Relaxed structures: I41md NbAs(001) on Ia-3 In2O3(100)

9 cells of NbAs(001) on 1 of In2O3(100), with [100] along [001]; the film is strained by −2.0% and −2.0% in the plane and +2.3% along its normal. The learned potential PET-MAD placed the film on the substrate, for up to three pairs of terminations. DFT then relaxed up to 6 Å on each side of the interface, with the rest of the substrate held and the rest of the film rigid, and the same atoms of each slab alone.

The interface (36 As, 64 In, 36 Nb and 96 O atoms), relaxed in r2SCAN+rVV10:
232
Lattice="10.1503 0 0 0 10.1503 0 0 0 46.08" pbc="T T F"
O 9.063 6.175 6.51
In 9.81 7.582 7.718
In 8.007 5.124 7.927
In 4.911 7.549 8.036
O 1.586 8.314 8.162
In 2.464 0.05 8.25
O 6.762 7.004 8.27
O 3.758 1.6 8.615
O 9.254 3.575 8.725
O 6.848 0.972 8.809
O 3.711 6.112 8.816
O 8.887 9.05 8.806
O 6.502 4.15 8.998
O 4.015 9.008 9.116
O 1.096 1.173 9.26
O 9.12 6.37 9.389
In 7.719 2.528 9.836
In 5.231 0.528 9.95
In 5.186 5.231 10.149
In 2.558 7.486 10.063
In 7.685 7.775 10.113
In 2.567 2.405 10.181
In 10.078 9.917 10.235
In 10.044 4.728 10.261
O 6.163 8.992 11.031
O 9.011 1.278 11.124
O 3.969 3.799 11.052
O 1.167 6.225 11.072
O 1.588 8.976 11.316
O 3.58 1.018 11.431
O 1.238 3.496 11.424
O 6.661 6.248 11.369
O 6.303 1.668 11.492
O 8.538 3.937 11.495
O 3.912 6.586 11.517
O 8.939 8.676 11.649
In 7.537 0.091 12.294
In 2.576 5.068 12.303
In 9.784 2.545 12.649
In 0.34 7.61 12.632
In 5.429 7.638 12.6
In 4.767 2.494 12.651
In 7.593 5.089 12.967
In 2.547 10.12 12.957
O 1.201 1.568 13.73
O 6.276 3.507 13.73
O 8.949 6.643 13.73
O 3.874 8.582 13.73
O 8.582 1.111 13.82
O 3.507 3.964 13.82
O 1.568 6.186 13.82
O 6.643 9.04 13.82
O 3.964 1.201 14.187
O 9.04 3.874 14.187
O 6.186 6.276 14.187
O 1.111 8.949 14.187
In 0 0.34 15.157
In 2.538 2.538 15.157
In 7.613 2.538 15.157
In 5.075 4.735 15.157
In 0 5.415 15.157
In 2.538 7.613 15.157
In 7.613 7.613 15.157
In 5.075 9.81 15.157
O 6.186 1.201 16.127
O 1.111 3.874 16.127
O 3.964 6.276 16.127
O 9.04 8.949 16.127
O 1.568 1.111 16.494
O 6.643 3.964 16.494
O 8.582 6.186 16.494
O 3.507 9.04 16.494
O 8.949 1.568 16.584
O 3.874 3.507 16.584
O 1.201 6.643 16.584
O 6.276 8.582 16.584
In 7.613 0 17.354
In 2.538 5.075 17.354
In 0.34 2.538 17.694
In 5.415 2.538 17.694
In 4.735 7.613 17.694
In 9.81 7.613 17.694
In 2.538 0 18.035
In 7.613 5.075 18.035
O 3.874 1.568 18.805
O 8.949 3.507 18.805
O 6.276 6.643 18.805
O 1.201 8.582 18.805
O 6.643 1.111 18.895
O 1.568 3.964 18.895
O 3.507 6.186 18.895
O 8.582 9.04 18.895
O 1.111 1.201 19.262
O 6.186 3.874 19.262
O 9.04 6.276 19.262
O 3.964 8.949 19.262
In 5.075 0.34 20.232
In 2.538 2.538 20.232
In 7.613 2.538 20.232
In 0 4.735 20.232
In 5.075 5.415 20.232
In 2.538 7.613 20.232
In 7.613 7.613 20.232
In 0 9.81 20.232
O 9.04 1.201 21.202
O 3.964 3.874 21.202
O 1.111 6.276 21.202
O 6.186 8.949 21.202
O 3.507 1.111 21.569
O 8.582 3.964 21.569
O 6.643 6.186 21.569
O 1.568 9.04 21.569
O 6.276 1.568 21.659
O 1.201 3.507 21.659
O 3.874 6.643 21.659
O 8.949 8.582 21.659
In 2.512 5.11 22.392
In 7.587 10.108 22.423
In 4.764 2.549 22.735
In 9.827 2.542 22.756
In 0.325 7.597 22.776
In 5.439 7.625 22.762
In 2.555 0.001 23.086
In 7.654 5.102 23.113
O 3.831 8.559 23.739
O 8.585 1.098 23.864
O 3.516 3.998 23.855
O 8.881 6.691 23.87
O 1.215 1.533 24.018
O 6.268 3.586 23.97
O 1.532 6.198 23.993
O 6.609 9.005 24.041
O 4.003 1.19 24.307
O 9.056 3.88 24.338
O 6.2 6.315 24.444
O 1.149 8.93 24.402
In 10.056 0.25 25.204
In 7.624 2.485 25.177
In 2.682 2.597 25.196
In 4.933 4.879 25.201
In 2.638 7.611 25.216
In 7.648 7.594 25.4
In 5.001 9.747 25.443
In 10.125 5.455 25.461
O 8.819 9.07 26.193
O 6.363 1.189 26.272
O 1.401 3.796 26.307
O 3.619 6.157 26.254
O 9.126 1.698 26.457
O 4.237 3.402 26.487
In 7.889 0.142 27.595
In 0.107 2.826 27.721
In 2.771 4.899 27.728
O 7.288 7.321 27.807
In 5.324 2.226 27.862
O 7.126 3.689 27.911
O 0.957 0.563 28.01
O 0.545 5.623 28.611
O 2.323 7.419 28.636
O 4.18 9.291 28.631
Nb 7.394 7.519 29.598
Nb 7.364 3.92 29.719
Nb 0.617 0.662 29.792
Nb 0.768 7.191 29.812
Nb 3.936 7.663 29.771
Nb 4.15 0.525 29.972
Nb 0.649 4.179 30.048
Nb 4.051 3.963 30.119
Nb 7.469 0.631 30.247
As 5.706 5.802 30.77
As 2.339 2.284 30.919
As 8.926 5.736 30.94
As 9.211 9.015 30.861
As 9.134 2.392 30.988
As 2.258 9.185 31.035
As 5.78 2.348 31.067
As 2.465 5.713 31.083
As 5.819 9.069 31.052
Nb 5.76 0.63 33.02
Nb 9.107 0.625 32.961
Nb 2.359 0.658 33.001
Nb 2.349 4.006 32.967
Nb 5.728 4.08 32.958
Nb 9.119 4.059 32.97
Nb 2.344 7.436 32.98
Nb 5.723 7.388 32.968
Nb 9.143 7.405 32.956
As 0.647 2.333 33.987
As 4.063 2.347 33.993
As 7.432 2.362 33.988
As 0.666 5.725 33.993
As 4.035 5.725 33.995
As 7.423 5.737 33.987
As 0.65 9.117 33.995
As 4.049 9.1 34.002
As 7.443 9.071 33.988
Nb 2.354 2.341 35.977
Nb 5.738 2.341 35.977
Nb 9.121 2.341 35.977
Nb 2.354 5.724 35.977
Nb 5.738 5.724 35.977
Nb 9.121 5.724 35.977
Nb 2.354 9.108 35.977
Nb 5.738 9.108 35.977
Nb 9.121 9.108 35.977
As 0.66 0.649 36.987
As 4.044 0.649 36.987
As 7.427 0.649 36.987
As 0.66 4.032 36.987
As 4.044 4.032 36.987
As 7.427 4.032 36.987
As 0.66 7.416 36.987
As 4.044 7.416 36.987
As 7.427 7.416 36.987
Nb 0.658 2.344 38.987
Nb 4.042 2.344 38.987
Nb 7.425 2.344 38.987
Nb 0.658 5.727 38.987
Nb 4.042 5.727 38.987
Nb 7.425 5.727 38.987
Nb 0.658 9.11 38.987
Nb 4.042 9.11 38.987
Nb 7.425 9.11 38.987
As 2.349 0.649 39.963
As 5.733 0.649 39.963
As 9.116 0.649 39.963
As 2.349 4.032 39.963
As 5.733 4.032 39.963
As 9.116 4.032 39.963
As 2.349 7.416 39.963
As 5.733 7.416 39.963
As 9.116 7.416 39.963

The strained slab of I41md NbAs(001) alone (36 As and 36 Nb atoms), relaxed in r2SCAN+rVV10:
72
Lattice="10.1503 0 0 0 10.1503 0 0 0 23.04" pbc="T T F"
Nb 0.798 0.366 6.537
Nb 4.182 0.366 6.537
Nb 7.565 0.366 6.537
Nb 0.798 3.749 6.537
Nb 4.182 3.749 6.537
Nb 7.565 3.749 6.537
Nb 0.798 7.133 6.537
Nb 4.182 7.133 6.537
Nb 7.565 7.133 6.537
As 2.49 2.058 7.432
As 5.873 2.058 7.432
As 9.257 2.058 7.432
As 2.49 5.441 7.432
As 5.873 5.441 7.432
As 9.257 5.441 7.432
As 2.49 8.825 7.432
As 5.873 8.825 7.432
As 9.257 8.825 7.432
Nb 2.49 0.366 9.418
Nb 5.874 0.366 9.418
Nb 9.257 0.366 9.418
Nb 2.49 3.749 9.418
Nb 5.874 3.749 9.418
Nb 9.257 3.749 9.418
Nb 2.49 7.133 9.418
Nb 5.874 7.133 9.418
Nb 9.257 7.133 9.418
As 0.799 2.058 10.436
As 4.182 2.058 10.436
As 7.565 2.058 10.436
As 0.799 5.441 10.436
As 4.182 5.441 10.436
As 7.565 5.441 10.436
As 0.799 8.825 10.436
As 4.182 8.825 10.436
As 7.565 8.825 10.436
Nb 2.491 2.059 12.413
Nb 5.874 2.059 12.413
Nb 9.258 2.059 12.413
Nb 2.491 5.442 12.413
Nb 5.874 5.442 12.413
Nb 9.258 5.442 12.413
Nb 2.491 8.825 12.413
Nb 5.874 8.825 12.413
Nb 9.258 8.825 12.413
As 0.797 0.367 13.423
As 4.181 0.367 13.423
As 7.564 0.367 13.423
As 0.797 3.75 13.423
As 4.181 3.75 13.423
As 7.564 3.75 13.423
As 0.797 7.133 13.423
As 4.181 7.133 13.423
As 7.564 7.133 13.423
Nb 0.795 2.061 15.423
Nb 4.178 2.061 15.423
Nb 7.562 2.061 15.423
Nb 0.795 5.445 15.423
Nb 4.178 5.445 15.423
Nb 7.562 5.445 15.423
Nb 0.795 8.828 15.423
Nb 4.178 8.828 15.423
Nb 7.562 8.828 15.423
As 2.486 0.366 16.4
As 5.87 0.366 16.4
As 9.253 0.366 16.4
As 2.486 3.75 16.4
As 5.87 3.75 16.4
As 9.253 3.75 16.4
As 2.486 7.133 16.4
As 5.87 7.133 16.4
As 9.253 7.133 16.4

The interface (36 As, 64 In, 36 Nb and 96 O atoms), relaxed in r2SCAN+rVV10:
232
Lattice="10.1503 0 0 0 10.1503 0 0 0 48" pbc="T T F"
O 6.409 3.886 7.315
O 8.836 6.259 7.314
In 5.575 2.577 8.523
In 7.619 5.078 8.546
In 9.663 7.572 8.524
In 2.544 0 9.075
O 3.721 1.761 9.217
O 1.368 8.387 9.214
O 6.556 1.081 9.581
O 8.963 3.626 9.557
O 6.267 6.527 9.554
O 8.681 9.07 9.578
O 1.162 1.143 10.061
O 3.92 9.009 10.067
O 6.185 3.774 10.165
O 9.039 6.376 10.161
In 7.704 2.471 10.826
In 7.526 7.684 10.824
In 5.189 0.315 10.928
In 10.041 9.839 10.928
In 2.545 2.448 10.978
In 9.93 4.764 11.01
In 5.3 5.39 11.006
In 2.536 7.704 10.979
O 3.901 3.886 11.842
O 1.177 6.267 11.844
O 9.044 1.218 11.928
O 6.186 8.935 11.928
O 3.561 1.08 12.234
O 1.169 3.529 12.181
O 3.909 6.622 12.182
O 1.516 9.072 12.233
O 6.309 1.545 12.385
O 8.54 3.906 12.361
O 6.691 6.246 12.359
O 8.921 8.608 12.385
In 7.613 0.001 13.144
In 2.538 5.075 13.09
In 4.769 2.532 13.447
In 0.306 7.62 13.448
In 9.796 2.534 13.464
In 5.43 7.617 13.464
In 2.538 0 13.808
In 7.613 5.076 13.837
O 1.201 1.568 14.566
O 6.276 3.507 14.566
O 8.949 6.643 14.566
O 3.874 8.582 14.566
O 8.582 1.111 14.656
O 3.507 3.964 14.656
O 1.568 6.186 14.656
O 6.643 9.04 14.656
O 3.964 1.201 15.023
O 9.04 3.874 15.023
O 6.186 6.276 15.023
O 1.111 8.949 15.023
In 0 0.34 15.993
In 2.538 2.538 15.993
In 7.613 2.538 15.993
In 5.075 4.735 15.993
In 0 5.415 15.993
In 2.538 7.613 15.993
In 7.613 7.613 15.993
In 5.075 9.81 15.993
O 6.186 1.201 16.962
O 1.111 3.874 16.962
O 3.964 6.276 16.962
O 9.04 8.949 16.962
O 1.568 1.111 17.329
O 6.643 3.964 17.329
O 8.582 6.186 17.329
O 3.507 9.04 17.329
O 8.949 1.568 17.419
O 3.874 3.507 17.419
O 1.201 6.643 17.419
O 6.276 8.582 17.419
In 7.613 0 18.19
In 2.538 5.075 18.19
In 0.34 2.538 18.53
In 5.415 2.538 18.53
In 4.735 7.613 18.53
In 9.81 7.613 18.53
In 2.538 0 18.87
In 7.613 5.075 18.87
O 3.874 1.568 19.641
O 8.949 3.507 19.641
O 6.276 6.643 19.641
O 1.201 8.582 19.641
O 6.643 1.111 19.731
O 1.568 3.964 19.731
O 3.507 6.186 19.731
O 8.582 9.04 19.731
O 1.111 1.201 20.098
O 6.186 3.874 20.098
O 9.04 6.276 20.098
O 3.964 8.949 20.098
In 5.075 0.34 21.068
In 2.538 2.538 21.068
In 7.613 2.538 21.068
In 0 4.735 21.068
In 5.075 5.415 21.068
In 2.538 7.613 21.068
In 7.613 7.613 21.068
In 0 9.81 21.068
O 9.04 1.201 22.037
O 3.964 3.874 22.037
O 1.111 6.276 22.037
O 6.186 8.949 22.037
O 3.507 1.111 22.404
O 8.582 3.964 22.404
O 6.643 6.186 22.404
O 1.568 9.04 22.404
O 6.276 1.568 22.495
O 1.201 3.507 22.495
O 3.874 6.643 22.495
O 8.949 8.582 22.495
In 7.606 0.02 23.24
In 2.532 5.073 23.215
In 4.714 2.525 23.61
In 9.808 2.549 23.593
In 0.319 7.594 23.578
In 5.383 7.63 23.556
In 2.543 0.003 23.902
In 7.571 5.039 23.972
O 1.221 1.56 24.63
O 3.844 8.588 24.654
O 6.612 9.053 24.738
O 3.39 3.91 24.75
O 1.592 6.221 24.783
O 8.546 1.153 24.865
O 6.237 3.513 24.882
O 8.931 6.599 24.9
O 1.053 8.919 25.125
O 3.936 1.206 25.163
O 6.103 6.24 25.177
O 9.018 3.839 25.307
In 10.133 0.314 25.957
In 4.83 4.771 26.044
In 7.492 7.663 26.026
In 0.174 5.327 26.065
In 2.503 7.686 26.129
In 5.028 9.833 26.11
In 2.53 2.474 26.225
In 7.537 2.523 26.277
O 6.393 1.01 27.042
O 3.697 6.217 27.149
O 8.944 8.999 27.151
O 1.304 4.084 27.299
O 1.052 1.329 27.355
O 4.087 3.366 27.435
O 0.699 6.949 27.441
O 3.474 9.101 27.375
O 6.197 8.389 27.455
Nb 9.771 8.007 28.532
In 0.25 2.713 28.649
O 8.063 2.959 28.596
In 4.51 7.723 28.57
In 3 4.71 28.678
In 7.028 10.061 28.664
O 8.527 6.609 28.976
O 1.058 9.007 29.218
Nb 7.931 2.941 30.526
Nb 7.814 6.535 30.796
Nb 0.89 9.905 30.918
Nb 4.198 3.212 31.013
Nb 4.382 6.359 30.984
Nb 4.524 9.738 30.994
Nb 1.134 3.064 31.208
Nb 7.826 9.809 31.234
As 6.216 4.691 31.743
As 6.074 1.493 31.797
As 9.416 4.753 31.788
As 2.696 8.114 31.834
As 2.764 1.256 31.886
As 9.55 8.013 31.935
As 6.109 8.059 31.949
As 9.455 1.455 31.986
As 2.667 4.909 32.093
Nb 7.794 4.77 33.837
Nb 1.036 1.393 33.93
Nb 4.433 1.389 33.875
Nb 7.758 1.358 33.913
Nb 0.964 4.715 33.939
Nb 4.453 4.743 33.898
Nb 4.387 8.136 33.865
Nb 7.799 8.143 33.91
Nb 1.036 8.181 33.906
As 2.733 3.068 34.926
As 6.116 3.076 34.918
As 9.434 3.053 34.932
As 2.702 6.446 34.917
As 6.105 6.448 34.909
As 9.486 6.453 34.915
As 2.74 9.844 34.921
As 6.085 9.826 34.916
As 9.481 9.845 34.927
Nb 2.715 1.375 36.901
Nb 6.098 1.375 36.901
Nb 9.482 1.375 36.901
Nb 2.715 4.759 36.901
Nb 6.098 4.759 36.901
Nb 9.482 4.759 36.901
Nb 2.715 8.142 36.901
Nb 6.098 8.142 36.901
Nb 9.482 8.142 36.901
As 1.023 3.065 37.912
As 4.406 3.065 37.912
As 7.79 3.065 37.912
As 1.023 6.448 37.912
As 4.406 6.448 37.912
As 7.79 6.448 37.912
As 1.023 9.832 37.912
As 4.406 9.832 37.912
As 7.79 9.832 37.912
Nb 2.717 3.063 39.911
Nb 6.101 3.063 39.911
Nb 9.484 3.063 39.911
Nb 2.717 6.446 39.911
Nb 6.101 6.446 39.911
Nb 9.484 6.446 39.911
Nb 2.717 9.829 39.911
Nb 6.101 9.829 39.911
Nb 9.484 9.829 39.911
As 1.023 1.371 40.888
As 4.406 1.371 40.888
As 7.789 1.371 40.888
As 1.023 4.754 40.888
As 4.406 4.754 40.888
As 7.789 4.754 40.888
As 1.023 8.137 40.888
As 4.406 8.137 40.888
As 7.789 8.137 40.888
